Relaxed structures from a DFT study of W on Ag's site at the top of the slip by 1/6[11-2] on (111) in Ag (Fm-3m)

They can include metastable forms and reference structures, such as a clean host or a free molecule. Learned potentials proposed many of the starting structures, and made any amorphous part.

A guest at one site (Ag107W, net moment 2.8 μB), relaxed in r2SCAN with the slip held:
108
Lattice="8.7081 -5.0276 0 0 10.0552 0 0.7547 0.4357 21.4072" pbc="T T T"
Ag 5.806 -1.676 1.141
Ag 8.708 -1.675 1.146
Ag 1.451 0.838 1.144
Ag 4.354 0.838 1.146
Ag 7.257 0.839 1.141
Ag 2.902 3.352 1.146
Ag 5.805 3.351 1.143
Ag 8.707 3.353 1.147
Ag 1.451 5.866 1.141
Ag 4.355 5.866 1.141
Ag 7.257 5.864 1.147
Ag 2.903 8.379 1.146
Ag 8.708 -3.352 3.516
Ag 4.353 -0.838 3.518
Ag 7.257 -0.838 3.513
Ag 2.903 1.676 3.515
Ag 5.805 1.674 3.513
Ag 8.708 1.678 3.513
Ag 1.451 4.189 3.518
Ag 4.352 4.19 3.513
Ag 7.258 4.19 3.521
Ag 2.903 6.704 3.513
Ag 5.807 6.702 3.513
Ag 1.451 9.217 3.516
Ag 7.251 -2.51 5.88
Ag 2.896 0.004 5.895
Ag 5.806 0 5.884
Ag 8.708 -0.001 5.885
Ag 1.451 2.506 5.895
Ag 4.36 2.517 5.879
Ag 7.256 2.512 5.885
Ag 2.903 5.028 5.884
Ag 5.803 5.028 5.885
Ag 8.717 5.033 5.898
Ag 1.452 7.535 5.88
Ag 4.353 7.542 5.885
Ag 5.806 -1.679 8.256
Ag 8.715 -1.687 8.258
W 1.457 0.841 8.273
Ag 4.346 0.833 8.252
Ag 7.256 0.837 8.254
Ag 2.894 3.347 8.252
Ag 5.8 3.349 8.256
Ag 8.715 3.361 8.254
Ag 1.449 5.868 8.256
Ag 4.353 5.865 8.254
Ag 7.268 5.867 8.254
Ag 2.897 8.391 8.258
Ag 6.561 -2.912 10.698
Ag 2.204 -0.409 10.697
Ag 5.112 -0.405 10.699
Ag 8.01 -0.394 10.694
Ag 0.747 2.114 10.697
Ag 3.639 2.101 10.678
Ag 6.56 2.114 10.694
Ag 2.205 4.63 10.699
Ag 5.11 4.624 10.694
Ag 8.025 4.633 10.684
Ag 0.759 7.138 10.698
Ag 3.664 7.134 10.694
Ag 5.11 -2.08 13.066
Ag 8.012 -2.072 13.072
Ag 0.756 0.436 13.069
Ag 3.658 0.434 13.068
Ag 6.558 0.438 13.066
Ag 5.102 2.946 13.053
Ag 2.205 2.951 13.068
Ag 8.012 2.951 13.065
Ag 0.753 5.465 13.066
Ag 3.658 5.46 13.066
Ag 6.562 5.463 13.065
Ag 2.212 7.974 13.072
Ag 8.011 -3.755 15.435
Ag 3.657 -1.241 15.439
Ag 6.557 -1.238 15.44
Ag 2.208 1.275 15.438
Ag 5.11 1.276 15.434
Ag 8.012 1.273 15.438
Ag 0.754 3.788 15.439
Ag 3.66 3.788 15.434
Ag 6.558 3.786 15.432
Ag 2.206 6.298 15.44
Ag 5.109 6.302 15.438
Ag 0.754 8.815 15.435
Ag 6.561 -2.915 17.808
Ag 2.206 -0.402 17.807
Ag 5.106 -0.4 17.809
Ag 8.01 -0.403 17.811
Ag 0.755 2.111 17.807
Ag 3.659 2.112 17.808
Ag 6.56 2.113 17.808
Ag 2.206 4.622 17.809
Ag 5.11 4.625 17.808
Ag 8.011 4.625 17.804
Ag 0.756 7.139 17.808
Ag 3.656 7.139 17.811
Ag 5.109 -2.077 20.179
Ag 8.013 -2.08 20.181
Ag 0.753 0.435 20.179
Ag 3.657 0.436 20.183
Ag 6.559 0.436 20.18
Ag 2.206 2.949 20.183
Ag 5.109 2.949 20.181
Ag 8.012 2.951 20.179
Ag 0.756 5.463 20.179
Ag 3.657 5.462 20.18
Ag 6.562 5.463 20.179
Ag 2.205 7.98 20.181

A guest at one site (Ag107W, net moment 2.6 μB), relaxed in r2SCAN with the slip held:
108
Lattice="8.7081 -5.0276 0 0 10.0552 0 0.7547 0.4357 21.4072" pbc="T T T"
Ag 5.806 -1.676 1.142
Ag 8.709 -1.677 1.142
Ag 1.452 0.838 1.15
Ag 4.355 0.838 1.146
Ag 7.256 0.838 1.148
Ag 2.903 3.352 1.146
Ag 5.805 3.351 1.145
Ag 8.709 3.351 1.142
Ag 1.451 5.866 1.142
Ag 4.354 5.865 1.148
Ag 7.256 5.867 1.142
Ag 2.902 8.381 1.142
Ag 8.708 -3.35 3.516
Ag 4.354 -0.848 3.508
Ag 7.255 -0.839 3.515
Ag 2.91 1.68 3.525
Ag 5.799 1.68 3.525
Ag 8.707 1.678 3.516
Ag 1.443 4.194 3.508
Ag 4.354 4.183 3.525
Ag 7.265 4.195 3.507
Ag 2.901 6.703 3.515
Ag 5.807 6.702 3.516
Ag 1.453 9.216 3.516
Ag 7.257 -2.513 5.884
Ag 2.908 0.013 5.886
Ag 5.798 0.012 5.884
Ag 8.708 0 5.884
Ag 1.465 2.513 5.886
W 4.354 2.514 5.884
Ag 7.243 2.514 5.883
Ag 2.909 5.016 5.884
Ag 5.799 5.015 5.883
Ag 8.708 5.028 5.885
Ag 1.452 7.541 5.884
Ag 4.354 7.542 5.884
Ag 4.354 0.847 8.244
Ag 2.911 3.347 8.244
Ag 5.8 3.349 8.245
Ag 5.807 -1.675 8.253
Ag 8.711 -1.677 8.256
Ag 1.44 0.831 8.266
Ag 7.265 0.832 8.262
Ag 8.707 3.348 8.252
Ag 1.453 5.867 8.253
Ag 4.353 5.875 8.262
Ag 7.253 5.867 8.252
Ag 2.903 8.383 8.256
Ag 6.558 -2.917 10.693
Ag 2.208 -0.404 10.702
Ag 5.108 -0.401 10.692
Ag 8.011 -0.405 10.694
Ag 0.754 2.114 10.702
Ag 3.656 2.111 10.692
Ag 6.563 2.115 10.695
Ag 2.207 4.624 10.692
Ag 5.113 4.626 10.695
Ag 8.013 4.626 10.688
Ag 0.753 7.138 10.693
Ag 3.654 7.14 10.694
Ag 5.108 -2.08 13.068
Ag 8.009 -2.078 13.071
Ag 0.752 0.434 13.066
Ag 3.659 0.437 13.065
Ag 6.561 0.434 13.063
Ag 2.208 2.95 13.065
Ag 5.111 2.951 13.064
Ag 8.014 2.95 13.066
Ag 0.753 5.464 13.068
Ag 3.656 5.464 13.063
Ag 6.562 5.465 13.066
Ag 2.205 7.975 13.071
Ag 8.013 -3.754 15.44
Ag 3.659 -1.24 15.435
Ag 6.558 -1.24 15.44
Ag 2.206 1.274 15.433
Ag 5.11 1.274 15.435
Ag 8.008 1.275 15.437
Ag 0.756 3.789 15.435
Ag 3.658 3.788 15.435
Ag 6.561 3.788 15.436
Ag 2.205 6.299 15.44
Ag 5.108 6.298 15.437
Ag 0.755 8.816 15.44
Ag 6.559 -2.917 17.809
Ag 2.207 -0.401 17.809
Ag 5.108 -0.399 17.811
Ag 8.012 -0.401 17.807
Ag 0.757 2.112 17.809
Ag 3.656 2.111 17.807
Ag 6.56 2.112 17.813
Ag 2.208 4.623 17.811
Ag 5.109 4.625 17.813
Ag 8.01 4.625 17.811
Ag 0.753 7.139 17.809
Ag 3.659 7.139 17.807
Ag 5.109 -2.077 20.178
Ag 8.012 -2.078 20.176
Ag 0.753 0.435 20.179
Ag 3.657 0.437 20.184
Ag 6.561 0.435 20.183
Ag 2.207 2.948 20.184
Ag 5.108 2.949 20.18
Ag 8.011 2.949 20.184
Ag 0.755 5.463 20.178
Ag 3.657 5.464 20.183
Ag 6.56 5.463 20.184
Ag 2.207 7.978 20.176

A guest at one site (Ag107W, net moment 2.5 μB), relaxed in r2SCAN with the slip held:
108
Lattice="8.7081 -5.0276 0 0 10.0552 0 0.7547 0.4357 21.4072" pbc="T T T"
Ag 5.804 -1.677 1.145
Ag 8.7 -1.671 1.137
Ag 7.256 0.84 1.145
Ag 5.814 3.356 1.137
Ag 8.71 3.351 1.145
Ag 1.45 5.865 1.145
Ag 4.355 5.864 1.145
Ag 7.257 5.868 1.145
Ag 2.903 8.37 1.137
Ag 1.459 0.842 1.154
Ag 4.348 0.842 1.155
Ag 2.903 3.345 1.155
Ag 8.722 -3.352 3.514
Ag 4.347 -0.826 3.514
Ag 7.257 -0.838 3.514
W 2.903 1.676 3.513
Ag 5.791 1.676 3.514
Ag 8.708 1.676 3.514
Ag 1.458 4.177 3.514
Ag 4.348 4.177 3.514
Ag 7.257 4.19 3.514
Ag 2.903 6.704 3.514
Ag 5.805 6.704 3.514
Ag 1.458 9.23 3.514
Ag 7.258 -2.516 5.883
Ag 2.902 0.007 5.872
Ag 5.814 -0.005 5.89
Ag 8.71 0.001 5.883
Ag 1.458 2.51 5.872
Ag 4.347 2.51 5.873
Ag 7.257 2.512 5.882
Ag 2.902 5.037 5.89
Ag 5.804 5.029 5.882
Ag 8.7 5.023 5.892
Ag 1.45 7.543 5.883
Ag 4.356 7.542 5.883
Ag 5.804 3.351 8.249
Ag 5.806 -1.677 8.257
Ag 8.71 -1.676 8.25
Ag 1.452 0.838 8.254
Ag 4.353 0.837 8.253
Ag 7.255 0.839 8.256
Ag 2.902 3.352 8.253
Ag 8.709 3.351 8.258
Ag 1.451 5.866 8.257
Ag 4.354 5.864 8.256
Ag 7.257 5.867 8.258
Ag 2.904 8.381 8.25
Ag 6.558 -2.916 10.699
Ag 2.206 -0.401 10.691
Ag 5.109 -0.403 10.694
Ag 8.009 -0.402 10.695
Ag 0.755 2.111 10.691
Ag 3.659 2.113 10.692
Ag 6.563 2.113 10.693
Ag 2.206 4.626 10.694
Ag 5.111 4.627 10.693
Ag 8.01 4.624 10.696
Ag 0.753 7.138 10.699
Ag 3.657 7.137 10.695
Ag 5.106 -2.078 13.07
Ag 8.013 -2.077 13.064
Ag 0.755 0.436 13.062
Ag 3.658 0.436 13.064
Ag 6.557 0.437 13.067
Ag 2.207 2.95 13.064
Ag 5.11 2.95 13.064
Ag 8.012 2.95 13.07
Ag 0.753 5.461 13.07
Ag 3.657 5.46 13.067
Ag 6.561 5.463 13.07
Ag 2.208 7.978 13.064
Ag 8.014 -3.754 15.438
Ag 3.656 -1.237 15.439
Ag 6.561 -1.239 15.436
Ag 2.204 1.273 15.436
Ag 5.108 1.274 15.442
Ag 8.01 1.273 15.438
Ag 0.757 3.785 15.439
Ag 3.658 3.787 15.442
Ag 6.558 3.786 15.439
Ag 2.207 6.301 15.436
Ag 5.108 6.3 15.438
Ag 0.756 8.817 15.438
Ag 6.561 -2.916 17.806
Ag 2.206 -0.401 17.814
Ag 5.109 -0.403 17.812
Ag 8.012 -0.403 17.807
Ag 0.756 2.11 17.814
Ag 3.656 2.111 17.81
Ag 6.56 2.111 17.814
Ag 2.206 4.626 17.812
Ag 5.108 4.625 17.814
Ag 8.01 4.625 17.808
Ag 0.755 7.14 17.806
Ag 3.657 7.14 17.807
Ag 5.109 -2.078 20.179
Ag 8.012 -2.079 20.178
Ag 0.755 0.436 20.186
Ag 3.658 0.436 20.183
Ag 6.559 0.436 20.185
Ag 5.108 2.949 20.182
Ag 8.012 2.948 20.179
Ag 2.206 2.95 20.183
Ag 0.755 5.464 20.179
Ag 3.657 5.463 20.185
Ag 6.559 5.464 20.179
Ag 2.205 7.978 20.178

A guest at one site (Ag107W, net moment 2.5 μB), relaxed in r2SCAN with the slip held:
108
Lattice="8.7081 -5.0276 0 0 10.0552 0 0.7547 0.4357 21.4072" pbc="T T T"
Ag 5.806 -1.676 1.143
Ag 8.715 -1.688 1.143
W 1.451 0.838 1.143
Ag 4.34 0.838 1.143
Ag 7.257 0.838 1.143
Ag 2.896 3.339 1.143
Ag 5.805 3.352 1.143
Ag 8.715 3.364 1.143
Ag 1.451 5.866 1.143
Ag 4.354 5.866 1.143
Ag 7.271 5.865 1.143
Ag 2.896 8.391 1.143
Ag 8.714 -3.356 3.501
Ag 4.363 -0.843 3.52
Ag 7.258 -0.837 3.513
Ag 2.895 1.672 3.503
Ag 5.805 1.674 3.512
Ag 8.707 1.678 3.512
Ag 1.451 4.2 3.52
Ag 4.352 4.191 3.512
Ag 7.248 4.185 3.521
Ag 2.904 6.704 3.513
Ag 5.806 6.701 3.512
Ag 1.451 9.225 3.501
Ag 7.258 -2.514 5.879
Ag 2.903 -0.001 5.881
Ag 5.805 0.001 5.886
Ag 8.707 0 5.885
Ag 1.451 2.514 5.881
Ag 4.354 2.514 5.878
Ag 7.257 2.513 5.886
Ag 2.904 5.026 5.886
Ag 5.805 5.029 5.886
Ag 8.709 5.028 5.882
Ag 1.452 7.542 5.879
Ag 4.354 7.541 5.885
Ag 5.804 -1.675 8.258
Ag 8.707 -1.675 8.252
Ag 1.452 0.838 8.254
Ag 4.353 0.839 8.251
Ag 7.256 0.839 8.26
Ag 2.903 3.35 8.251
Ag 5.807 3.353 8.258
Ag 8.71 3.352 8.252
Ag 1.451 5.864 8.258
Ag 4.354 5.865 8.26
Ag 7.257 5.867 8.252
Ag 2.903 8.378 8.252
Ag 6.561 -2.915 10.693
Ag 2.206 -0.402 10.692
Ag 5.106 -0.4 10.695
Ag 8.011 -0.405 10.697
Ag 0.755 2.112 10.692
Ag 3.659 2.113 10.692
Ag 6.561 2.113 10.699
Ag 2.206 4.622 10.695
Ag 5.11 4.626 10.699
Ag 8.011 4.625 10.69
Ag 0.756 7.139 10.693
Ag 3.655 7.14 10.697
Ag 5.109 -2.077 13.065
Ag 8.014 -2.081 13.069
Ag 0.753 0.435 13.065
Ag 3.657 0.437 13.071
Ag 6.559 0.435 13.067
Ag 2.207 2.949 13.071
Ag 5.107 2.949 13.069
Ag 8.013 2.951 13.068
Ag 0.756 5.463 13.065
Ag 3.656 5.463 13.067
Ag 6.562 5.464 13.068
Ag 2.205 7.98 13.069
Ag 8.013 -3.755 15.443
Ag 3.658 -1.241 15.441
Ag 6.561 -1.241 15.436
Ag 2.205 1.273 15.438
Ag 5.108 1.273 15.443
Ag 8.012 1.274 15.435
Ag 0.755 3.788 15.441
Ag 3.657 3.787 15.443
Ag 6.559 3.787 15.437
Ag 2.206 6.302 15.436
Ag 5.109 6.302 15.435
Ag 0.754 8.817 15.443
Ag 6.561 -2.917 17.808
Ag 2.207 -0.402 17.812
Ag 5.108 -0.402 17.814
Ag 8.011 -0.402 17.809
Ag 0.755 2.112 17.812
Ag 3.657 2.111 17.811
Ag 6.561 2.111 17.808
Ag 2.206 4.625 17.814
Ag 5.108 4.626 17.808
Ag 8.012 4.626 17.815
Ag 0.754 7.14 17.808
Ag 3.658 7.139 17.809
Ag 5.107 -2.079 20.181
Ag 8.003 -2.073 20.174
Ag 0.762 0.44 20.191
Ag 3.651 0.44 20.192
Ag 6.559 0.438 20.182
Ag 2.206 2.942 20.192
Ag 8.013 2.948 20.182
Ag 5.117 2.954 20.173
Ag 0.753 5.463 20.181
Ag 3.659 5.462 20.182
Ag 6.56 5.465 20.182
Ag 2.206 7.967 20.174

A guest at one site (Ag107W, net moment 2.5 μB), relaxed in r2SCAN with the slip held:
108
Lattice="8.7081 -5.0276 0 0 10.0552 0 0.7547 0.4357 21.4072" pbc="T T T"
Ag 5.807 -1.675 1.141
Ag 8.708 -1.666 1.149
Ag 1.444 0.834 1.132
Ag 4.354 0.836 1.141
Ag 7.255 0.84 1.141
Ag 5.797 3.347 1.15
Ag 2.901 3.353 1.141
Ag 8.708 3.359 1.131
Ag 1.453 5.866 1.141
Ag 4.355 5.863 1.141
Ag 7.263 5.862 1.131
Ag 2.911 8.374 1.149
Ag 8.707 -3.352 3.511
Ag 4.353 -0.837 3.515
Ag 7.256 -0.838 3.514
Ag 2.902 1.676 3.507
Ag 5.806 1.675 3.515
Ag 8.708 1.677 3.509
Ag 1.452 4.189 3.515
Ag 4.353 4.191 3.515
Ag 7.257 4.19 3.512
Ag 2.903 6.703 3.514
Ag 5.806 6.703 3.509
Ag 1.451 9.216 3.511
Ag 7.256 -2.513 5.881
Ag 2.902 0.001 5.88
Ag 5.805 -0.001 5.888
Ag 8.708 -0.001 5.887
Ag 1.452 2.512 5.88
Ag 4.355 2.515 5.885
Ag 7.257 2.514 5.88
Ag 2.902 5.027 5.888
Ag 5.805 5.028 5.88
Ag 8.709 5.028 5.883
Ag 1.452 7.541 5.881
Ag 4.353 7.542 5.887
Ag 5.805 -1.678 8.258
Ag 8.709 -1.679 8.255
Ag 1.454 0.839 8.257
Ag 4.353 0.838 8.256
Ag 7.257 0.838 8.256
Ag 2.902 3.35 8.256
Ag 5.807 3.353 8.255
Ag 8.708 3.352 8.252
Ag 1.45 5.866 8.258
Ag 4.355 5.866 8.256
Ag 7.257 5.865 8.252
Ag 2.901 8.382 8.255
Ag 6.562 -2.919 10.697
Ag 2.206 -0.402 10.7
Ag 5.108 -0.402 10.696
Ag 8.013 -0.403 10.694
Ag 0.755 2.111 10.7
Ag 3.656 2.111 10.697
Ag 6.561 2.113 10.696
Ag 2.206 4.625 10.696
Ag 5.11 4.625 10.696
Ag 8.009 4.624 10.694
Ag 0.753 7.142 10.697
Ag 3.658 7.141 10.694
Ag 5.109 -2.078 13.065
Ag 8.011 -2.078 13.07
Ag 0.754 0.435 13.068
Ag 3.657 0.436 13.072
Ag 6.561 0.436 13.064
Ag 2.206 2.95 13.072
Ag 5.108 2.949 13.066
Ag 8.011 2.951 13.072
Ag 0.755 5.464 13.065
Ag 3.658 5.464 13.064
Ag 6.561 5.462 13.072
Ag 2.206 7.977 13.07
Ag 8.012 -3.753 15.441
Ag 3.657 -1.24 15.443
Ag 6.56 -1.24 15.437
Ag 2.206 1.273 15.44
Ag 5.109 1.273 15.437
Ag 8.011 1.275 15.436
Ag 0.754 3.787 15.443
Ag 3.657 3.789 15.437
Ag 6.561 3.788 15.445
Ag 2.207 6.301 15.437
Ag 5.109 6.3 15.436
Ag 0.756 8.815 15.441
Ag 6.552 -2.911 17.803
Ag 2.2 -0.398 17.821
Ag 5.108 -0.4 17.811
Ag 8.01 -0.403 17.81
Ag 0.755 2.104 17.821
Ag 3.666 2.116 17.802
Ag 6.562 2.11 17.811
Ag 2.207 4.624 17.811
Ag 5.109 4.628 17.811
Ag 8.019 4.63 17.82
Ag 0.755 7.129 17.803
Ag 3.656 7.138 17.81
Ag 5.109 -2.078 20.18
Ag 8.019 -2.09 20.18
W 0.755 0.436 20.18
Ag 3.643 0.436 20.179
Ag 6.56 0.435 20.18
Ag 2.199 2.937 20.179
Ag 5.109 2.95 20.18
Ag 8.018 2.962 20.18
Ag 0.755 5.463 20.18
Ag 3.657 5.464 20.18
Ag 6.574 5.463 20.18
Ag 2.199 7.99 20.18
